Relaxed structures from a DFT study of SiMe2Cl2 adsorbed on bare RuAl(110)

They can include metastable forms and reference structures, such as a clean host or a free molecule. Learned potentials proposed many of the starting structures, and made any amorphous part.

A slab (Al32C2Cl2H6Ru32Si), relaxed in r2SCAN+rVV10 with the first 32 atoms held:
75
Lattice="11.9071 0 0 -5.9535 8.4196 0 0 0 27" pbc="T T F"
Al 1.488 0 5
Al 4.465 0 5
Al 7.442 0 5
Al 10.419 0 5
Ru 0 2.105 5
Ru 2.977 2.105 5
Ru 5.954 2.105 5
Ru 8.93 2.105 5
Al -1.488 4.21 5
Al 1.488 4.21 5
Al 4.465 4.21 5
Al 7.442 4.21 5
Ru -2.977 6.315 5
Ru 0 6.315 5
Ru 2.977 6.315 5
Ru 5.954 6.315 5
Ru 0 0 7.105
Ru 2.977 0 7.105
Ru 5.954 0 7.105
Ru 8.93 0 7.105
Al -1.488 2.105 7.105
Al 1.488 2.105 7.105
Al 4.465 2.105 7.105
Al 7.442 2.105 7.105
Ru -2.977 4.21 7.105
Ru 0 4.21 7.105
Ru 2.977 4.21 7.105
Ru 5.954 4.21 7.105
Al -4.465 6.315 7.105
Al -1.488 6.315 7.105
Al 1.488 6.315 7.105
Al 4.465 6.315 7.105
Al 1.487 0.005 9.181
Al 4.467 -0.001 9.187
Ru -0.006 2.114 9.188
Ru 2.983 2.114 9.189
Ru 5.958 2.108 9.188
Ru 8.926 2.108 9.187
Al -1.48 4.21 9.207
Al 1.489 4.21 9.245
Al 4.457 4.21 9.207
Al 7.442 4.21 9.183
Ru -2.98 6.311 9.19
Ru -0.003 6.304 9.194
Ru 2.979 6.305 9.193
Ru 5.957 6.311 9.188
Al 1.489 8.414 9.184
Al 4.464 8.419 9.186
Al 1.485 2.115 11.236
Ru 0.002 0.003 11.281
Ru 2.969 0.005 11.277
Ru 8.925 -0.001 11.285
Al 4.479 2.089 11.271
Al 7.443 2.1 11.289
Al 10.406 2.095 11.266
Ru 5.973 4.211 11.275
Ru 8.91 4.214 11.276
Al -4.467 6.326 11.291
Al -1.497 6.331 11.274
Al 1.491 6.302 11.261
Al 4.473 6.326 11.268
Ru 0.011 8.418 11.28
Ru -0.032 4.206 11.382
Ru 3.011 4.202 11.384
Cl -0.181 4.272 13.976
Cl 3.163 4.304 13.986
H 2.246 1.298 14.071
H 0.549 1.249 14.536
C 1.527 1.646 14.817
Si 1.496 3.489 14.934
H 1.809 1.229 15.788
H 1.449 5.252 16.648
C 1.478 4.162 16.655
H 0.6 3.794 17.191
H 2.37 3.839 17.194

A slab (Al32C2Cl2H6Ru32Si), relaxed in r2SCAN+rVV10 with the first 32 atoms held:
75
Lattice="11.9071 0 0 -5.9535 8.4196 0 0 0 27" pbc="T T F"
Al 1.488 0 5
Al 4.465 0 5
Al 7.442 0 5
Al 10.419 0 5
Ru 0 2.105 5
Ru 2.977 2.105 5
Ru 5.954 2.105 5
Ru 8.93 2.105 5
Al -1.488 4.21 5
Al 1.488 4.21 5
Al 4.465 4.21 5
Al 7.442 4.21 5
Ru -2.977 6.315 5
Ru 0 6.315 5
Ru 2.977 6.315 5
Ru 5.954 6.315 5
Ru 0 0 7.105
Ru 2.977 0 7.105
Ru 5.954 0 7.105
Ru 8.93 0 7.105
Al -1.488 2.105 7.105
Al 1.488 2.105 7.105
Al 4.465 2.105 7.105
Al 7.442 2.105 7.105
Ru -2.977 4.21 7.105
Ru 0 4.21 7.105
Ru 2.977 4.21 7.105
Ru 5.954 4.21 7.105
Al -4.465 6.315 7.105
Al -1.488 6.315 7.105
Al 1.488 6.315 7.105
Al 4.465 6.315 7.105
Al 1.485 0 9.195
Al 4.476 0 9.225
Al 7.427 0.001 9.212
Al 10.425 0 9.187
Ru -0.002 2.106 9.189
Ru 2.972 2.098 9.188
Ru 5.957 2.1 9.191
Ru 8.934 2.099 9.188
Al -1.491 4.214 9.185
Al 1.49 4.213 9.187
Al 4.463 4.207 9.185
Al 7.445 4.209 9.187
Ru -2.98 6.321 9.191
Ru 0.001 6.322 9.195
Ru 2.98 6.322 9.191
Ru 5.952 6.314 9.189
Al 4.465 2.1 11.249
Ru 2.949 0.008 11.308
Ru 11.898 0.001 11.291
Al -1.488 2.11 11.289
Al 1.479 2.117 11.28
Al 7.452 2.111 11.267
Ru -2.973 4.213 11.289
Ru -0.008 4.212 11.278
Ru 2.981 4.208 11.283
Ru 5.954 4.208 11.28
Al -1.491 6.325 11.266
Al 1.494 6.305 11.272
Al 4.47 6.306 11.291
Al 7.436 6.309 11.278
Ru 2.998 8.416 11.27
Ru 5.969 0.004 11.4
H 2.74 0.257 13.487
Cl 0.244 8.378 13.969
H 4.424 2.9 14.086
H -2.832 7.194 14.42
C -2.935 8.277 14.485
H 2.18 0.092 15.145
Si 4.562 0.658 15.099
C 4.585 2.5 15.092
H 5.541 2.874 15.462
H 3.79 2.877 15.74
Cl -1.002 8.398 16.997

A slab (Al32C2Cl2H6Ru32Si), relaxed in r2SCAN+rVV10 with the first 32 atoms held:
75
Lattice="11.9071 0 0 -5.9535 8.4196 0 0 0 27" pbc="T T F"
Al 1.488 0 5
Al 4.465 0 5
Al 7.442 0 5
Al 10.419 0 5
Ru 0 2.105 5
Ru 2.977 2.105 5
Ru 5.954 2.105 5
Ru 8.93 2.105 5
Al -1.488 4.21 5
Al 1.488 4.21 5
Al 4.465 4.21 5
Al 7.442 4.21 5
Ru -2.977 6.315 5
Ru 0 6.315 5
Ru 2.977 6.315 5
Ru 5.954 6.315 5
Ru 0 0 7.105
Ru 2.977 0 7.105
Ru 5.954 0 7.105
Ru 8.93 0 7.105
Al -1.488 2.105 7.105
Al 1.488 2.105 7.105
Al 4.465 2.105 7.105
Al 7.442 2.105 7.105
Ru -2.977 4.21 7.105
Ru 0 4.21 7.105
Ru 2.977 4.21 7.105
Ru 5.954 4.21 7.105
Al -4.465 6.315 7.105
Al -1.488 6.315 7.105
Al 1.488 6.315 7.105
Al 4.465 6.315 7.105
Al 1.488 0 9.192
Al 4.465 0.001 9.189
Al 7.443 0 9.192
Ru -0.001 2.104 9.191
Ru 2.976 2.106 9.193
Ru 5.955 2.106 9.193
Ru 8.931 2.104 9.191
Al -1.488 4.209 9.188
Al 1.489 4.209 9.192
Al 4.465 4.21 9.204
Al 7.441 4.21 9.192
Ru -2.974 6.314 9.19
Ru -0.002 6.314 9.191
Ru 2.974 6.313 9.19
Ru 5.956 6.314 9.19
Al 4.465 8.418 9.187
Ru 2.981 -0.001 11.288
Ru 5.949 0 11.286
Ru 8.939 0.001 11.287
Ru 11.899 0.002 11.288
Al -1.489 2.111 11.287
Al 1.484 2.097 11.284
Al 4.466 2.111 11.281
Al 7.447 2.097 11.285
Ru -2.972 4.213 11.281
Ru -0.004 4.212 11.283
Ru 2.96 4.21 11.309
Ru 5.971 4.209 11.308
Al -4.461 6.323 11.277
Al -1.488 6.316 11.291
Al 1.485 6.323 11.279
Al 4.466 6.303 11.265
H 2.905 4.384 13.504
H 6.049 4.374 13.499
C 2.927 4.295 14.61
C 6.03 4.287 14.606
Cl 4.488 7.064 14.707
H 2.877 3.234 14.861
H 6.077 3.226 14.857
H 2.036 4.797 14.99
H 6.926 4.785 14.98
Si 4.482 5.067 15.245
Cl 4.485 4.972 17.296

A slab (Al32C2Cl2H6Ru32Si), relaxed in r2SCAN+rVV10 with the first 32 atoms held:
75
Lattice="11.9071 0 0 -5.9535 8.4196 0 0 0 27" pbc="T T F"
Al 1.488 0 5
Al 4.465 0 5
Al 7.442 0 5
Al 10.419 0 5
Ru 0 2.105 5
Ru 2.977 2.105 5
Ru 5.954 2.105 5
Ru 8.93 2.105 5
Al -1.488 4.21 5
Al 1.488 4.21 5
Al 4.465 4.21 5
Al 7.442 4.21 5
Ru -2.977 6.315 5
Ru 0 6.315 5
Ru 2.977 6.315 5
Ru 5.954 6.315 5
Ru 0 0 7.105
Ru 2.977 0 7.105
Ru 5.954 0 7.105
Ru 8.93 0 7.105
Al -1.488 2.105 7.105
Al 1.488 2.105 7.105
Al 4.465 2.105 7.105
Al 7.442 2.105 7.105
Ru -2.977 4.21 7.105
Ru 0 4.21 7.105
Ru 2.977 4.21 7.105
Ru 5.954 4.21 7.105
Al -4.465 6.315 7.105
Al -1.488 6.315 7.105
Al 1.488 6.315 7.105
Al 4.465 6.315 7.105
Al 1.488 0 9.181
Al 7.442 0 9.181
Al 10.419 0.004 9.166
Ru -0.002 2.115 9.189
Ru 2.983 2.121 9.197
Ru 5.949 2.121 9.197
Ru 8.933 2.115 9.188
Al -1.488 4.21 9.203
Al 1.484 4.21 9.218
Al 7.447 4.21 9.219
Ru -2.975 6.305 9.189
Ru -0.003 6.305 9.188
Ru 2.982 6.299 9.197
Ru 5.947 6.298 9.197
Al -1.488 8.415 9.166
Al 4.465 4.21 9.255
Al 1.495 2.026 11.243
Al 7.439 2.026 11.244
Al -4.472 6.395 11.243
Al 1.492 6.394 11.244
Ru 8.973 0.005 11.264
Ru 11.864 0.007 11.266
Al 4.466 2.144 11.268
Al -1.49 2.165 11.29
Ru 0.063 4.211 11.347
Ru 8.867 4.21 11.347
Al -1.487 6.256 11.29
Al 4.465 6.276 11.268
Ru -2.934 8.413 11.266
Ru -0.042 8.415 11.264
Ru 2.926 4.211 11.541
Ru 6.005 4.209 11.541
Cl 1.335 4.203 13.394
Si 4.465 4.206 13.379
Cl 7.596 4.22 13.393
H 4.394 1.764 14.068
H 4.529 6.643 14.082
C 4.454 2.735 14.563
C 4.477 5.668 14.571
H 3.602 2.829 15.242
H 5.367 2.755 15.166
H 3.569 5.64 15.181
H 5.336 5.575 15.243

A slab (Al32C2Cl2H6Ru32Si), relaxed in r2SCAN+rVV10 with the first 32 atoms held:
75
Lattice="11.9071 0 0 -5.9535 8.4196 0 0 0 27" pbc="T T F"
Al 1.488 0 5
Al 4.465 0 5
Al 7.442 0 5
Al 10.419 0 5
Ru 0 2.105 5
Ru 2.977 2.105 5
Ru 5.954 2.105 5
Ru 8.93 2.105 5
Al -1.488 4.21 5
Al 1.488 4.21 5
Al 4.465 4.21 5
Al 7.442 4.21 5
Ru -2.977 6.315 5
Ru 0 6.315 5
Ru 2.977 6.315 5
Ru 5.954 6.315 5
Ru 0 0 7.105
Ru 2.977 0 7.105
Ru 5.954 0 7.105
Ru 8.93 0 7.105
Al -1.488 2.105 7.105
Al 1.488 2.105 7.105
Al 4.465 2.105 7.105
Al 7.442 2.105 7.105
Ru -2.977 4.21 7.105
Ru 0 4.21 7.105
Ru 2.977 4.21 7.105
Ru 5.954 4.21 7.105
Al -4.465 6.315 7.105
Al -1.488 6.315 7.105
Al 1.488 6.315 7.105
Al 4.465 6.315 7.105
Al -1.499 4.205 9.121
Al 4.452 0.02 9.228
Al 7.432 0.013 9.195
Ru 0.003 2.092 9.194
Ru 2.949 2.115 9.211
Ru 5.96 2.115 9.181
Ru 8.94 2.097 9.194
Al 1.494 4.227 9.23
Al 4.456 4.226 9.203
Al 7.448 4.208 9.181
Ru -2.962 6.32 9.197
Ru -0.009 6.324 9.203
Ru 2.967 6.317 9.202
Ru 5.962 6.31 9.187
Al -4.447 8.4 9.22
Al 4.475 8.406 9.201
Al 4.448 2.156 11.198
Ru -2.882 4.143 11.248
Al 7.497 6.217 11.25
Al 1.451 6.368 11.246
Ru 8.921 0.004 11.272
Ru 5.922 0.077 11.323
Al 10.465 2.006 11.306
Al 7.447 2.101 11.298
Al 1.47 2.191 11.262
Ru -0.069 4.192 11.327
Ru 5.982 4.201 11.273
Al -1.499 6.286 11.278
Al 4.498 6.352 11.274
Ru -5.881 8.346 11.31
Ru 2.999 4.299 11.442
Ru 2.964 0.009 11.479
Cl 1.363 0.79 13.236
H 3.822 3.708 13.169
Si 1.237 4.453 13.198
Cl -1.374 7.688 13.233
C 2.92 3.823 13.852
H 2.81 2.831 14.293
H 3.254 4.54 14.603
C 0.565 5.296 14.743
H -0.505 5.479 14.677
H 1.074 6.255 14.886
H 0.776 4.67 15.614

A slab (Al32C2Cl2H6Ru32Si), relaxed in rev-vdW-DF2 with the first 32 atoms held:
75
Lattice="11.9714 0 0 -5.9857 8.465 0 0 0 27.1458" pbc="T T F"
Al 1.496 0 5.027
Al 4.489 0 5.027
Al 7.482 0 5.027
Al 10.475 0 5.027
Ru 0 2.116 5.027
Ru 2.993 2.116 5.027
Ru 5.986 2.116 5.027
Ru 8.978 2.116 5.027
Al -1.496 4.233 5.027
Al 1.496 4.233 5.027
Al 4.489 4.233 5.027
Al 7.482 4.233 5.027
Ru -2.993 6.349 5.027
Ru 0 6.349 5.027
Ru 2.993 6.349 5.027
Ru 5.986 6.349 5.027
Ru 0 0 7.143
Ru 2.993 0 7.143
Ru 5.986 0 7.143
Ru 8.978 0 7.143
Al -1.496 2.116 7.143
Al 1.496 2.116 7.143
Al 4.489 2.116 7.143
Al 7.482 2.116 7.143
Ru -2.993 4.233 7.143
Ru 0 4.233 7.143
Ru 2.993 4.233 7.143
Ru 5.986 4.233 7.143
Al -4.489 6.349 7.143
Al -1.496 6.349 7.143
Al 1.496 6.349 7.143
Al 4.489 6.349 7.143
Al 7.482 0 9.225
Ru -0.002 2.106 9.242
Ru 2.995 2.106 9.241
Ru 5.989 2.112 9.237
Ru 8.975 2.112 9.238
Al -1.495 4.232 9.229
Al 1.497 4.228 9.227
Al 4.488 4.232 9.229
Al 7.481 4.237 9.225
Ru -2.987 6.359 9.237
Ru 0.004 6.353 9.238
Ru 2.989 6.353 9.237
Ru 5.981 6.359 9.236
Al 1.497 0.001 9.287
Al 4.479 0.001 9.25
Al 10.485 0 9.251
Ru 6.007 0.002 11.318
Ru 8.957 0.003 11.318
Al 1.498 2.111 11.341
Al 4.497 2.129 11.349
Ru 0.008 4.232 11.322
Ru 2.989 4.233 11.326
Ru 5.988 4.236 11.325
Ru 8.971 4.236 11.32
Al 4.479 6.339 11.349
Al -4.49 6.356 11.314
Al -1.505 2.132 11.354
Al 7.481 2.128 11.375
Al -1.486 6.335 11.353
Al 1.497 6.343 11.373
Ru -2.963 8.461 11.423
Ru 5.956 8.463 11.423
Cl 3.184 0.07 14.037
Cl 11.777 0.067 14.036
H 7.486 5.55 14.083
C 7.481 5.982 15.097
Si -4.491 7.833 15.068
H -3.596 5.619 15.626
H 6.583 5.618 15.619
H 1.492 1.291 16.616
C 1.494 0.199 16.73
H -5.385 8.369 17.301
H -3.599 8.371 17.302

A slab (Al32C2Cl2H6Ru32Si), relaxed in vdW-DF2 with the first 32 atoms held:
75
Lattice="12.2309 0 0 -6.1155 8.6486 0 0 0 27.7344" pbc="T T F"
Al 1.528 0 5.136
Al 4.586 0 5.136
Al 7.644 0 5.136
Al 10.702 0 5.136
Ru 0 2.162 5.136
Ru 3.058 2.162 5.136
Ru 6.116 2.162 5.136
Ru 9.173 2.162 5.136
Al -1.529 4.324 5.136
Al 1.529 4.324 5.136
Al 4.586 4.324 5.136
Al 7.644 4.324 5.136
Ru -3.058 6.487 5.136
Ru 0 6.487 5.136
Ru 3.058 6.487 5.136
Ru 6.116 6.487 5.136
Ru 0 0 7.298
Ru 3.058 0 7.298
Ru 6.116 0 7.298
Ru 9.173 0 7.298
Al -1.528 2.162 7.298
Al 1.529 2.162 7.298
Al 4.586 2.162 7.298
Al 7.644 2.162 7.298
Ru -3.058 4.324 7.298
Ru 0 4.324 7.298
Ru 3.058 4.324 7.298
Ru 6.116 4.324 7.298
Al -4.586 6.487 7.298
Al -1.528 6.487 7.298
Al 1.529 6.487 7.298
Al 4.586 6.487 7.298
Al 4.578 0.001 9.444
Al 7.644 0 9.427
Al 10.711 0 9.444
Ru -0.001 2.155 9.438
Ru 3.059 2.156 9.438
Ru 6.117 2.159 9.436
Ru 9.171 2.159 9.436
Al -1.528 4.324 9.429
Al 1.529 4.322 9.429
Al 4.586 4.324 9.429
Al 7.644 4.326 9.428
Ru -3.053 6.493 9.434
Ru 0.002 6.49 9.436
Ru 3.056 6.489 9.435
Ru 6.112 6.492 9.433
Al 1.529 0 9.465
Ru 6.128 0.002 11.572
Ru 9.16 0.001 11.572
Al -1.533 2.172 11.601
Al 1.529 2.166 11.59
Al 4.591 2.17 11.598
Al 7.644 2.17 11.616
Ru 0.002 4.326 11.576
Ru 3.058 4.326 11.579
Ru 6.116 4.325 11.578
Ru 9.171 4.325 11.576
Al -1.523 6.478 11.599
Al 1.529 6.481 11.615
Al 4.581 6.48 11.596
Al 7.644 6.483 11.563
Ru -3.043 8.647 11.63
Ru 6.102 8.647 11.631
H 7.643 5.716 14.643
Cl 3.232 0.035 14.723
Cl 12.057 0.039 14.717
C 7.639 6.086 15.671
Si -4.589 7.954 15.732
H -3.706 5.694 16.178
H 6.748 5.697 16.17
H 1.527 1.13 17.411
C 1.525 0.04 17.455
H -5.479 8.364 18.002
H -3.705 8.361 18.004

A slab (Al32C2Cl2H6Ru32Si), relaxed in rev-vdW-DF2 with the first 32 atoms held:
75
Lattice="11.9714 0 0 -5.9857 8.465 0 0 0 27.1458" pbc="T T F"
Al 1.496 0 5.027
Al 4.489 0 5.027
Al 7.482 0 5.027
Al 10.475 0 5.027
Ru 0 2.116 5.027
Ru 2.993 2.116 5.027
Ru 5.986 2.116 5.027
Ru 8.978 2.116 5.027
Al -1.496 4.233 5.027
Al 1.496 4.233 5.027
Al 4.489 4.233 5.027
Al 7.482 4.233 5.027
Ru -2.993 6.349 5.027
Ru 0 6.349 5.027
Ru 2.993 6.349 5.027
Ru 5.986 6.349 5.027
Ru 0 0 7.143
Ru 2.993 0 7.143
Ru 5.986 0 7.143
Ru 8.978 0 7.143
Al -1.496 2.116 7.143
Al 1.496 2.116 7.143
Al 4.489 2.116 7.143
Al 7.482 2.116 7.143
Ru -2.993 4.233 7.143
Ru 0 4.233 7.143
Ru 2.993 4.233 7.143
Ru 5.986 4.233 7.143
Al -4.489 6.349 7.143
Al -1.496 6.349 7.143
Al 1.496 6.349 7.143
Al 4.489 6.349 7.143
Al 4.489 0 9.228
Al 7.485 0.006 9.197
Al 10.475 0 9.231
Ru 0.01 2.128 9.248
Ru 3.002 2.126 9.248
Ru 5.977 2.127 9.241
Ru 8.977 2.122 9.242
Al -1.492 4.22 9.244
Al 4.485 4.245 9.244
Ru -2.984 6.338 9.241
Ru -0.009 6.339 9.248
Ru 2.983 6.336 9.248
Ru 5.987 6.343 9.242
Al -4.492 8.459 9.197
Al 1.497 4.232 9.313
Al 7.482 4.232 9.264
Ru 6.05 0.006 11.3
Ru 8.905 0.027 11.309
Al 1.497 2.155 11.323
Ru -2.904 4.176 11.344
Ru 5.896 4.288 11.344
Al 1.496 6.309 11.324
Ru -5.913 8.438 11.308
Ru -3.057 8.458 11.3
Al 4.487 2.007 11.361
Al 10.502 2.013 11.353
Al 7.469 2.208 11.364
Al 7.495 6.257 11.364
Al -1.494 6.458 11.361
Al 4.462 6.452 11.353
Ru -0.053 4.2 11.55
Ru 3.046 4.264 11.55
Cl 4.627 3.503 13.339
Cl -1.633 4.961 13.339
Si 1.496 4.231 13.395
H 1.691 1.788 14.099
H 1.301 6.676 14.098
C 1.489 2.753 14.589
C 1.504 5.71 14.588
H 0.494 2.69 15.062
H 2.499 5.774 15.06
H 2.236 2.906 15.385
H 0.758 5.558 15.385

A slab (Al32C2Cl2H6Ru32Si), relaxed in vdW-DF2 with the first 32 atoms held:
75
Lattice="12.2309 0 0 -6.1155 8.6486 0 0 0 27.7344" pbc="T T F"
Al 1.528 0 5.136
Al 4.586 0 5.136
Al 7.644 0 5.136
Al 10.702 0 5.136
Ru 0 2.162 5.136
Ru 3.058 2.162 5.136
Ru 6.116 2.162 5.136
Ru 9.173 2.162 5.136
Al -1.529 4.324 5.136
Al 1.529 4.324 5.136
Al 4.586 4.324 5.136
Al 7.644 4.324 5.136
Ru -3.058 6.487 5.136
Ru 0 6.487 5.136
Ru 3.058 6.487 5.136
Ru 6.116 6.487 5.136
Ru 0 0 7.298
Ru 3.058 0 7.298
Ru 6.116 0 7.298
Ru 9.173 0 7.298
Al -1.528 2.162 7.298
Al 1.529 2.162 7.298
Al 4.586 2.162 7.298
Al 7.644 2.162 7.298
Ru -3.058 4.324 7.298
Ru 0 4.324 7.298
Ru 3.058 4.324 7.298
Ru 6.116 4.324 7.298
Al -4.586 6.487 7.298
Al -1.528 6.487 7.298
Al 1.529 6.487 7.298
Al 4.586 6.487 7.298
Al 4.587 0 9.425
Al 7.651 0.004 9.39
Al 10.702 0 9.432
Ru 0.007 2.182 9.444
Ru 6.105 2.173 9.446
Ru 9.175 2.167 9.431
Al -1.531 4.311 9.437
Al 4.589 4.338 9.437
Ru -3.047 6.476 9.446
Ru 3.051 6.467 9.444
Ru 6.113 6.483 9.431
Al -4.593 8.645 9.39
Ru 3.075 2.181 9.454
Al 1.529 4.325 9.53
Al 7.644 4.325 9.47
Ru -0.017 6.468 9.454
Ru 2.974 -0.001 11.54
Ru 6.199 0.002 11.54
Al 1.521 2.208 11.534
Al 1.537 6.442 11.534
Ru 9.101 0.028 11.557
Al 4.592 2.014 11.619
Al 10.733 2.052 11.596
Al 7.641 2.268 11.589
Ru -2.957 4.25 11.579
Ru 6.015 4.399 11.579
Al 7.648 6.381 11.589
Al -1.534 6.635 11.619
Al 4.556 6.598 11.596
Ru -6.043 8.621 11.557
Ru -0.047 4.28 11.826
Ru 3.105 4.37 11.826
Cl 4.767 3.364 13.682
Si 1.53 4.326 13.718
Cl -1.709 5.283 13.682
H 1.677 1.875 14.453
H 1.38 6.778 14.451
C 1.5 2.841 14.93
C 1.556 5.812 14.93
H 0.513 2.805 15.406
H 2.54 5.847 15.411
H 2.248 2.984 15.716
H 0.804 5.669 15.712
